Relaxed surfaces of Y2Pt3Cu (P63/mmc)

Miller indices refer to the conventional cell with roughly a = 5.5 Å, c = 8.4 Å. A slab's termination, or an adsorbate's site, needn't be the most stable one. Unless it was free, the lattice is the bulk crystal's, which may come from another functional.

A (11-20) slab with O added as an adsorbate (8 Cu, 1 O, 24 Pt and 16 Y atoms), relaxed in RPBE with the first 26 atoms held:
49
Lattice="8.4395 0 0 0 9.6353 0 0 0 26.426" pbc="T T F"
Pt 6.33 0.211 6.636
Pt 2.11 9.425 6.636
Y 0.355 1.715 7.664
Y 3.864 1.715 7.664
Y 4.575 7.92 7.664
Y 8.084 7.92 7.664
Cu 0 4.818 7.904
Cu 4.22 4.818 7.904
Pt 6.33 3.329 8.131
Pt 2.11 6.306 8.131
Pt 2.11 3.711 8.927
Pt 6.33 5.924 8.927
Pt 6.33 0.846 9.293
Pt 2.11 8.79 9.293
Cu 0 0 10.62
Cu 4.22 0 10.62
Pt 2.11 1.572 10.636
Y 4.69 3.177 10.571
Y 7.969 3.177 10.571
Y 0.47 6.458 10.571
Y 3.749 6.458 10.571
Pt 6.33 8.063 10.636
Pt 2.11 4.089 11.83
Pt 6.33 5.546 11.83
Pt 6.33 0.728 12.096
Pt 2.11 8.907 12.096
Pt 6.33 3.241 13.341
Cu 0.007 4.807 13.298
Cu 4.213 4.807 13.298
Pt 2.11 6.384 13.292
Y 0.458 1.666 13.408
Y 3.761 1.666 13.408
Y 4.695 8.025 13.372
Y 7.964 8.025 13.372
Pt 6.33 5.742 14.535
Pt 2.11 3.935 14.648
Pt 6.33 0.912 14.901
Pt 2.11 8.523 14.993
Pt 2.11 1.455 15.846
Pt 6.33 8.036 15.991
Cu 4.225 9.577 16.033
Cu 8.434 9.577 16.033
Y 0.407 6.461 16.199
Y 3.812 6.461 16.199
Y 4.64 2.965 16.484
Y 8.019 2.965 16.484
Pt 6.33 5.466 17.189
Pt 2.11 4.511 17.29
O 6.33 3.312 17.723

A (11-20) slab (8 Cu, 24 Pt and 16 Y atoms), relaxed in RPBE with the first 26 atoms held:
48
Lattice="8.4395 0 0 0 9.6353 0 0 0 26.426" pbc="T T F"
Pt 6.33 0.211 6.636
Pt 2.11 9.425 6.636
Y 0.355 1.715 7.664
Y 3.864 1.715 7.664
Y 4.575 7.92 7.664
Y 8.084 7.92 7.664
Cu 0 4.818 7.904
Cu 4.22 4.818 7.904
Pt 6.33 3.329 8.131
Pt 2.11 6.306 8.131
Pt 2.11 3.711 8.927
Pt 6.33 5.924 8.927
Pt 6.33 0.846 9.293
Pt 2.11 8.79 9.293
Cu 0 0 10.62
Cu 4.22 0 10.62
Pt 2.11 1.572 10.636
Y 4.69 3.177 10.571
Y 7.969 3.177 10.571
Y 0.47 6.458 10.571
Y 3.749 6.458 10.571
Pt 6.33 8.063 10.636
Pt 2.11 4.089 11.83
Pt 6.33 5.546 11.83
Pt 6.33 0.728 12.096
Pt 2.11 8.907 12.096
Pt 6.33 3.245 13.286
Cu 0 4.816 13.304
Cu 4.22 4.816 13.304
Pt 2.11 6.39 13.288
Y 0.469 1.64 13.353
Y 3.751 1.64 13.353
Y 4.69 7.995 13.352
Y 7.969 7.995 13.352
Pt 2.11 3.971 14.635
Pt 6.33 5.665 14.631
Pt 6.33 1.108 15.003
Pt 2.11 8.529 15.001
Pt 2.11 1.487 15.797
Pt 6.33 8.147 15.795
Cu 0 0.001 16.018
Cu 4.22 0.001 16.018
Y 4.577 3.1 16.259
Y 8.082 3.1 16.259
Y 0.36 6.537 16.254
Y 3.86 6.537 16.254
Pt 2.11 4.608 17.293
Pt 6.33 5.032 17.289
